Relaxed surfaces of BN (Fmm2)

Miller indices refer to the conventional cell with roughly a = 2.5 Å, b = 7.0 Å, c = 4.3 Å. A slab's termination, or an adsorbate's site, needn't be the most stable one. Unless it was free, the lattice is the bulk crystal's, which may come from another functional.

A (010) slab (5 B and 5 N atoms), relaxed in r2SCAN+rVV10:
10
Lattice="2.4917 0 0 -1.2458 2.1549 0 0 0 26.4859" pbc="T T F"
N 1.246 0.717 6.592
B 1.246 2.154 6.593
B 1.246 0.001 9.918
N 0 0.718 9.918
B 0 0.001 13.243
N 1.246 0.719 13.243
B 1.246 0.001 16.568
N 0 0.718 16.568
N 1.246 0.717 19.894
B 1.246 2.154 19.893

A (010) slab (7 B and 7 N atoms), relaxed in r2SCAN+rVV10 with the first 2 atoms held:
14
Lattice="2.4917 0 0 -1.2458 2.1549 0 0 0 33.1388" pbc="T T F"
B 1.246 0 16.569
N 0 0.718 16.569
N 1.246 0.717 6.592
B 1.246 2.154 6.593
B 1.246 0.001 9.918
N 0 0.718 9.918
B 0 0.001 13.243
N 1.246 0.719 13.243
B 0 0.001 19.896
N 1.246 0.719 19.896
B 1.246 0.001 23.221
N 0 0.718 23.221
N 1.246 0.717 26.547
B 1.246 2.154 26.546

A (010) slab (7 B and 7 N atoms), relaxed in r2SCAN+rVV10 with the first 2 atoms held:
14
Lattice="2.5001 0 0 -1.25 2.1621 0 0 0 33.1671" pbc="T T F"
B 1.25 0 16.584
N 0 0.72 16.584
N 1.25 0.72 6.592
B 1.25 2.161 6.593
B 1.25 0.001 9.923
N 0 0.721 9.923
B 0 0.001 13.252
N 1.25 0.721 13.252
B 0 0.001 19.915
N 1.25 0.721 19.915
B 1.25 0.001 23.244
N 0 0.721 23.244
N 1.25 0.72 26.575
B 1.25 2.161 26.574
